Relaxed crystal structures

RuBr2 (P-3m1), relaxed in rev-vdW-DF2:
{"group": "P-3m1", "cell": {"a": 3.759, "c": 5.604}, "sites": [["Ru", "1a", 0, 0, 0], ["Br", "2d", "1/3", "2/3", 0.2343]]}

Tl2O (P-3m1), relaxed in rev-vdW-DF2:
{"group": "P-3m1", "cell": {"a": 3.575, "c": 6.426}, "sites": [["O", "1a", 0, 0, 0], ["Tl", "2d", "1/3", "2/3", 0.2345]]}

PdO2 (Pnnm), relaxed in rev-vdW-DF2:
{"group": "Pnnm", "cell": {"a": 4.506, "b": 4.528, "c": 3.117}, "sites": [["Pd", "2a", 0, 0, 0], ["O", "4g", 0.3647, 0.2541, 0]]}

PdO2 (Pnma), relaxed in rev-vdW-DF2:
{"group": "Pbnm", "cell": {"a": 4.321, "b": 9.961, "c": 3.081}, "sites": [["Pd", "4c", -0.015, 0.8674, 0.25], ["O", "4c", 0.7577, 0.1967, 0.25], ["O", "4c", 0.2356, 0.0407, 0.25]]}
